Relaxed structures: Fm-3m Ag(110) on Fm-3m PbF2(111)

5 cells of Ag(110) on 4 of PbF2(111), with [001] along [10-1]; the film is strained by +2.1% and +0.0% in the plane and −0.8% along its normal. The learned potential PET-MAD placed the film on the substrate, for up to three pairs of terminations. DFT then relaxed up to 6 Å on each side of the interface, with the rest of the substrate held and the rest of the film rigid, and the same atoms of each slab alone.

The interface (Ag40F48Pb24), relaxed in r2SCAN+rVV10:
112
Lattice="4.1675 0 0 0 14.4366 0 0 0 44.8" pbc="T T F"
F 4.166 0.006 7.238
F 2.083 3.616 7.238
F 4.166 7.225 7.238
F 2.083 10.834 7.238
Pb 2.077 1.208 7.901
Pb 4.161 4.817 7.901
Pb 2.077 8.426 7.901
Pb 4.161 12.036 7.901
F 4.167 2.412 8.828
F 2.083 6.021 8.828
F 4.167 9.63 8.828
F 2.083 13.24 8.828
F 2.085 1.206 10.363
F 0.001 4.815 10.363
F 2.085 8.425 10.363
F 0.001 12.034 10.363
Pb 4.164 2.409 11.288
Pb 2.08 6.019 11.288
Pb 4.164 9.628 11.288
Pb 2.08 13.237 11.288
F 0 0 12.158
F 2.084 3.609 12.158
F 0 7.218 12.158
F 2.084 10.828 12.158
F 0 2.406 13.86
F 2.084 6.015 13.86
F 0 9.624 13.86
F 2.084 13.234 13.86
Pb 0 0 14.71
Pb 2.084 3.609 14.71
Pb 0 7.218 14.71
Pb 2.084 10.828 14.71
F 2.084 1.203 15.561
F 0 4.812 15.561
F 2.084 8.421 15.561
F 0 12.031 15.561
F 0 0 17.262
F 2.084 3.609 17.262
F 0 7.218 17.262
F 2.084 10.828 17.262
Pb 2.084 1.203 18.113
Pb 0 4.812 18.113
Pb 2.084 8.421 18.113
Pb 0 12.031 18.113
F 0 2.406 18.964
F 2.084 6.015 18.964
F 0 9.624 18.964
F 2.084 13.234 18.964
F 2.084 1.203 20.665
F 0 4.812 20.665
F 2.084 8.421 20.665
F 0 12.031 20.665
Pb 0.005 2.41 21.528
Pb 2.078 6.009 21.527
Pb 0.004 9.621 21.517
Pb 2.077 13.239 21.517
F 4.16 0.002 22.412
F 2.089 3.611 22.424
F 4.162 7.216 22.417
F 2.086 10.826 22.41
F 4.167 2.412 24.015
F 2.083 6.021 24.017
F 4.162 9.624 23.997
F 2.091 13.225 23.992
Pb 4.099 0 24.88
Pb 2.147 3.609 24.911
Pb 4.106 7.219 24.892
Pb 2.145 10.827 24.872
F 2.063 1.184 25.513
F 2.051 8.445 25.537
F 0.022 12.032 25.517
F 0.029 4.83 25.552
Ag 1.025 8.939 27.746
Ag 1.05 0.307 27.773
Ag 1.016 3.174 27.799
Ag 1.019 6.043 27.761
Ag 1.026 11.848 27.756
Ag 3.117 7.489 29.041
Ag 3.107 10.391 29.038
Ag 3.117 13.296 29.05
Ag 3.124 1.742 29.067
Ag 3.09 4.613 29.066
Ag 1.018 8.955 30.54
Ag 1.038 11.834 30.544
Ag 1.026 0.283 30.561
Ag 1.026 3.176 30.578
Ag 1.027 6.07 30.556
Ag 3.107 1.727 31.967
Ag 3.115 4.625 31.966
Ag 3.105 7.514 31.958
Ag 3.113 10.394 31.957
Ag 3.115 13.275 31.961
Ag 1.027 0.289 33.407
Ag 1.027 3.176 33.407
Ag 1.027 6.063 33.407
Ag 1.027 8.951 33.407
Ag 1.027 11.838 33.407
Ag 3.11 1.735 34.809
Ag 3.11 4.622 34.809
Ag 3.11 7.51 34.809
Ag 3.11 10.397 34.809
Ag 3.11 13.285 34.809
Ag 1.025 0.289 36.309
Ag 1.025 3.176 36.309
Ag 1.025 6.064 36.309
Ag 1.025 8.951 36.309
Ag 1.025 11.838 36.309
Ag 3.107 1.732 37.596
Ag 3.107 4.619 37.596
Ag 3.107 7.506 37.596
Ag 3.107 10.394 37.596
Ag 3.107 13.281 37.596

The strained slab of Fm-3m Ag(110) alone (Ag40), relaxed in r2SCAN+rVV10:
40
Lattice="4.1675 0 0 0 14.4366 0 0 0 23.04" pbc="T T F"
Ag 1.02 0.292 6.612
Ag 1.017 3.179 6.609
Ag 1.019 6.064 6.611
Ag 1.021 8.952 6.614
Ag 1.021 11.841 6.613
Ag 3.106 1.735 7.899
Ag 3.103 4.624 7.902
Ag 3.105 7.51 7.897
Ag 3.107 10.397 7.897
Ag 3.108 13.285 7.896
Ag 1.023 0.289 9.402
Ag 1.024 3.179 9.404
Ag 1.024 6.07 9.403
Ag 1.021 8.956 9.404
Ag 1.024 11.84 9.403
Ag 3.109 1.732 10.8
Ag 3.11 4.623 10.801
Ag 3.108 7.511 10.799
Ag 3.107 10.396 10.8
Ag 3.11 13.281 10.799
Ag 1.026 0.289 12.242
Ag 1.026 3.176 12.242
Ag 1.026 6.063 12.242
Ag 1.026 8.951 12.242
Ag 1.026 11.838 12.242
Ag 3.108 1.735 13.644
Ag 3.108 4.622 13.644
Ag 3.108 7.51 13.644
Ag 3.108 10.397 13.644
Ag 3.108 13.284 13.644
Ag 1.023 0.289 15.144
Ag 1.023 3.176 15.144
Ag 1.023 6.063 15.144
Ag 1.023 8.951 15.144
Ag 1.023 11.838 15.144
Ag 3.105 1.732 16.431
Ag 3.105 4.619 16.431
Ag 3.105 7.506 16.431
Ag 3.105 10.393 16.431
Ag 3.105 13.281 16.431
